Relaxed crystal structures

TmNiSi (Pnma), relaxed in PBE:
{"group": "Pnma", "cell": {"a": 6.76, "b": 4.125, "c": 7.116}, "sites": [["Tm", "4c", -0.0086, 0.25, 0.7022], ["Ni", "4c", 0.1879, 0.25, 0.0816], ["Si", "4c", 0.307, 0.25, 0.4112]]}

TmNiSi2 (Cmcm), relaxed in PBE:
{"group": "Cmcm", "cell": {"a": 3.921, "b": 16.543, "c": 3.93}, "sites": [["Tm", "4c", 0, 0.1053, 0.25], ["Ni", "4c", 0, 0.3244, 0.25], ["Si", "4c", 0, 0.4602, 0.25], ["Si", "4c", 0, 0.7495, 0.25]]}

TmNiB2 (Pnma), relaxed in PBE:
{"group": "Pnma", "cell": {"a": 5.898, "b": 5.144, "c": 6.02}, "sites": [["Tm", "4c", 0.0183, 0.25, 0.6622], ["Ni", "4c", 0.1867, 0.25, 0.1731], ["B", "8d", 0.3715, 0.0852, 0.4587]]}

TmNiAl2 (Cmcm), relaxed in PBE:
{"group": "Cmcm", "cell": {"a": 4.05, "b": 9.995, "c": 6.863}, "sites": [["Tm", "4c", 0, 0.4375, 0.25], ["Ni", "4c", 0, 0.7149, 0.25], ["Al", "8f", 0, 0.154, 0.0538]]}

TmNiBe2 (Cmcm), relaxed in PBE:
{"group": "Cmcm", "cell": {"a": 3.668, "b": 9.556, "c": 6.444}, "sites": [["Tm", "4c", 0, 0.4448, 0.25], ["Ni", "4c", 0, 0.7189, 0.25], ["Be", "8f", 0, 0.1802, 0.0617]]}

TmNiBeSi (Cmc21), relaxed in PBE:
{"group": "Cmc2_1", "cell": {"a": 3.817, "b": 10.038, "c": 6.221}, "sites": [["Tm", "4a", 0, 0.4366, 0.25], ["Ni", "4a", 0, 0.713, 0.2416], ["Be", "4a", 0, 0.1704, 0.0557], ["Si", "4a", 0, 0.1621, 0.431]]}

TmNiBeSi (Cmcm), relaxed in PBE:
{"group": "Cmcm", "cell": {"a": 4.031, "b": 14.961, "c": 3.967}, "sites": [["Tm", "4c", 0, 0.1063, 0.25], ["Ni", "4c", 0, 0.3025, 0.25], ["Si", "4c", 0, 0.4526, 0.25], ["Be", "4c", 0, 0.7492, 0.25]]}

TmNiBe2 (R-3m), relaxed in PBE:
{"group": "R-3m", "cell": {"a": 4.971, "c": 22.311}, "sites": [["Tm", "3a", 0, 0, 0], ["Tm", "6c", 0, 0, 0.149], ["Ni", "3b", 0, 0, 0.5], ["Ni", "6c", 0, 0, 0.3273], ["Be", "18h", 0.4832, 0.5168, 0.078]]}

Tm3Ni7B2 (R-3m), relaxed in PBE:
{"group": "R-3m", "cell": {"a": 5.042, "c": 21.37}, "sites": [["Tm", "3a", 0, 0, 0], ["Tm", "6c", 0, 0, 0.144], ["Ni", "3b", 0, 0, 0.5], ["B", "6c", 0, 0, 0.3322], ["Ni", "18h", 0.4988, 0.5012, 0.0676]]}

Tm3Co3Ni4B2 (R3m), relaxed in PBE:
{"group": "R3m", "cell": {"a": 5.035, "c": 21.129}, "sites": [["Tm", "3a", 0, 0, 0], ["Tm", "3a", 0, 0, 0.1424], ["Tm", "3a", 0, 0, 0.8535], ["Ni", "3a", 0, 0, 0.5007], ["B", "3a", 0, 0, 0.3346], ["B", "3a", 0, 0, 0.6708], ["Co", "9b", 0.497, 0.503, 0.0682], ["Ni", "9b", 0.5015, 0.4985, 0.9329]]}

Tm3Co4Ni3B2 (R3m), relaxed in PBE:
{"group": "R3m", "cell": {"a": 5.019, "c": 21.197}, "sites": [["Tm", "3a", 0, 0, 0], ["Tm", "3a", 0, 0, 0.1431], ["Tm", "3a", 0, 0, 0.8534], ["Co", "3a", 0, 0, 0.4996], ["B", "3a", 0, 0, 0.3342], ["B", "3a", 0, 0, 0.6703], ["Co", "9b", 0.4968, 0.5032, 0.0683], ["Ni", "9b", 0.5022, 0.4978, 0.9323]]}

Tm3Co4Ni3B2 (C2/m), relaxed in PBE:
{"group": "C2/m", "cell": {"a": 8.631, "b": 5.07, "c": 7.607, "beta": 112.26}, "sites": [["Tm", "2a", 0, 0, 0], ["Tm", "4i", 0.1436, 0, 0.432], ["Ni", "2d", 0, 0.5, 0.5], ["B", "4i", 0.325, 0, 0.9952], ["Ni", "4i", 0.5682, 0, 0.2048], ["Co", "8j", 0.3196, 0.2445, 0.2027]]}

TmNiBeB (P212121), relaxed in PBE:
{"group": "P2_12_12_1", "cell": {"a": 6.097, "b": 5.561, "c": 5.806}, "sites": [["Tm", "4a", 0, 0.2309, 0.3976], ["Ni", "4a", 0.1725, 0.2316, 0.9151], ["B", "4a", 0.3647, 0.0914, 0.1989], ["Be", "4a", 0.3631, 0.4276, 0.1963]]}
